Relaxed surfaces of LiAlSi (F-43m)

Miller indices refer to the conventional cell with roughly a = 5.9 Å. A slab's termination, or an adsorbate's site, needn't be the most stable one. Unless it was free, the lattice is the bulk crystal's, which may come from another functional.

A (211) slab (20 Al, 20 Li and 20 Si atoms), relaxed in r2SCAN with the first 24 atoms held:
60
Lattice="8.3676 0 0 0 10.2482 0 0 0 24.9299" pbc="T T F"
Al 2.092 0 10.653
Al 6.276 0 10.653
Li 2.092 5.124 10.653
Li 6.276 5.124 10.653
Si 2.092 7.686 10.653
Si 6.276 7.686 10.653
Li 0 1.708 11.861
Li 4.184 1.708 11.861
Si 0 4.27 11.861
Si 4.184 4.27 11.861
Al 0 6.832 11.861
Al 4.184 6.832 11.861
Si 2.092 0.854 13.069
Si 6.276 0.854 13.069
Al 2.092 3.416 13.069
Al 6.276 3.416 13.069
Li 2.092 8.54 13.069
Li 6.276 8.54 13.069
Al 0 0 14.277
Al 4.184 0 14.277
Li 0 5.124 14.277
Li 4.184 5.124 14.277
Si 0 7.686 14.277
Si 4.184 7.686 14.277
Li 4.18 5.061 6.78
Li 8.36 5.058 6.791
Si 4.118 7.637 6.942
Si 0.058 7.634 6.957
Al 4.965 9.794 7.381
Al 7.594 9.797 7.388
Li 2.091 1.691 8.004
Li 6.276 1.877 8.074
Si 2.092 4.27 8.225
Si 6.268 4.369 8.233
Al 2.092 6.798 8.204
Al 6.268 6.917 8.163
Si 4.188 0.859 9.419
Si 8.362 0.867 9.42
Al 4.189 3.468 9.373
Al 8.357 3.473 9.378
Li 0.048 8.439 9.503
Li 4.135 8.431 9.492
Li 2.196 1.713 15.472
Li 6.172 1.711 15.473
Si 2.131 4.301 15.589
Si 6.238 4.3 15.59
Al 2.024 6.913 15.574
Al 6.344 6.91 15.57
Al 0.001 3.327 16.3
Li 0.001 8.728 16.346
Si 4.184 0.725 16.842
Si 0.001 0.942 16.774
Al 4.183 3.377 16.835
Li 4.184 8.102 17.177
Al 2.001 9.928 17.542
Al 6.368 9.929 17.542
Si 7.038 7.611 18.046
Li 2.387 5.257 18.093
Li 5.981 5.256 18.092
Si 1.33 7.611 18.05
